Relaxed structures: BaHf0.25Ti0.75O3/SrHfO3 on SrHfO3(001)

Each layer is strained to the substrate's lattice, and an alloy is one ordered cell. In a superlattice, the layers' middles were held while the interfaces relaxed.

Bulk BaHf0.25Ti0.75O3, strained in its (001) plane, started from a⁻a⁻c⁻ tilts (BaHf0.25Ti0.75O3), relaxed in r2SCAN:
{"group": "P4/mmm", "cell": {"a": 5.78, "c": 8.021}, "sites": [["Ba", "4i", 0, 0.5, 0.2552], ["Hf", "1a", 0, 0, 0], ["O", "2g", 0, 0, 0.2586], ["O", "2h", 0.5, 0.5, 0.2529], ["O", "4j", 0.2568, 0.2568, 0], ["O", "4k", 0.2503, 0.2503, 0.5], ["Ti", "1b", 0, 0, 0.5], ["Ti", "1c", 0.5, 0.5, 0], ["Ti", "1d", 0.5, 0.5, 0.5]]}

A superlattice of the two layers (11 Ba, 16 Hf, 72 O, 13 Sr and 8 Ti atoms), relaxed in r2SCAN:
120
Lattice="5.78 0 0 0 5.78 0 0.0003 0.0001 48.5978" pbc="T T T"
O 4.192 1.313 0.095
O 4.479 4.204 0.092
Ba 2.899 0.029 2.079
O 2.793 2.863 2.083
Ba 5.771 2.924 2.079
O 0.098 5.747 2.073
Ti 0.02 0.163 4.012
O 4.394 1.379 3.997
Ti 2.868 3.047 4.041
O 4.272 4.264 4.001
O 1.417 1.379 4.06
O 1.477 4.264 4.064
Ba 2.897 0.036 6.009
O 2.901 2.861 6.023
Ba 5.771 2.922 6.01
O 5.766 5.738 5.957
Hf 0 0 8.021
O 1.484 1.484 8.021
O 4.296 1.484 8.021
Ti 2.89 2.89 8.021
O 1.484 4.296 8.021
O 4.296 4.296 8.021
O 2.89 2.89 10.05
O 0 0 10.096
Ba 2.89 0 10.068
Ba 0 2.89 10.068
Ti 0 0 12.032
O 1.447 1.447 12.032
O 4.334 1.447 12.032
Ti 2.89 2.89 12.032
O 1.447 4.333 12.032
O 4.334 4.334 12.032
O 0 0 13.968
Ba 2.89 0 13.996
Ba 0 2.89 13.996
O 2.89 2.89 14.014
Hf 0.011 0.001 16.049
O 1.479 1.482 16.038
Ti 2.897 2.892 16.048
O 1.481 4.301 16.033
O 4.295 1.487 16.054
O 4.296 4.293 16.05
O 2.835 2.896 18.05
Ba 2.923 0.002 18.068
Ba 0.045 2.894 18.07
O 5.771 5.771 18.127
O 4.28 1.496 20.002
Ti 3.061 2.893 20.046
O 4.241 4.311 20.038
Ti 0.158 0.01 20.085
O 1.404 1.38 20.113
O 1.389 4.392 20.131
Sr 2.973 0.038 21.936
O 5.57 0.014 21.992
O 2.964 2.822 21.988
Ba 0.043 2.911 21.997
O 1.711 4.588 23.845
O 1.246 1.654 24.008
Hf 2.885 2.882 24.09
Hf 0.041 5.761 24.094
O 4.153 1.249 24.265
O 4.552 4.131 24.293
O 0.342 0.021 26.135
Sr 5.773 2.751 26.135
O 2.556 3.01 26.131
Sr 2.909 5.653 26.092
O 4.135 1.241 27.878
O 4.547 4.122 27.923
Hf 2.901 2.896 28.181
Hf 5.774 5.776 28.183
O 1.249 1.643 28.433
O 1.643 4.53 28.472
Sr 2.86 0.149 30.219
O 3.284 2.793 30.223
Sr 0.033 3.035 30.215
O 5.385 5.705 30.224
O 1.259 1.632 31.968
O 1.631 4.522 31.968
Hf 0 0 32.266
Hf 2.89 2.89 32.266
O 4.149 1.258 32.564
O 4.521 4.148 32.564
O 0.401 0.085 34.307
Sr 5.75 2.743 34.307
O 2.489 2.975 34.307
Sr 2.921 5.633 34.307
O 4.149 1.258 36.051
O 4.521 4.148 36.051
Hf 0 0 36.349
Hf 2.89 2.89 36.349
O 1.259 1.632 36.646
O 1.631 4.522 36.646
Sr 2.86 0.147 38.39
O 3.291 2.805 38.39
Sr 0.031 3.037 38.39
O 5.379 5.695 38.39
O 1.261 1.631 40.123
O 1.63 4.521 40.123
Hf 0 0.001 40.421
Hf 2.891 2.891 40.422
O 4.15 1.261 40.722
O 4.521 4.151 40.722
O 0.404 0.091 42.453
Sr 5.75 2.741 42.46
O 2.487 2.982 42.454
Sr 2.921 5.631 42.46
O 4.135 1.249 44.215
O 4.536 4.138 44.216
Hf 0.011 0.001 44.483
Hf 2.88 2.891 44.486
O 1.234 1.661 44.767
O 1.657 4.551 44.768
Sr 2.885 0.129 46.547
O 3.228 2.825 46.522
Sr 0.005 3.018 46.547
O 5.441 5.718 46.518
O 1.312 1.593 48.359
O 1.579 4.483 48.357
Hf 5.762 0.028 48.546
Hf 2.908 2.917 48.556
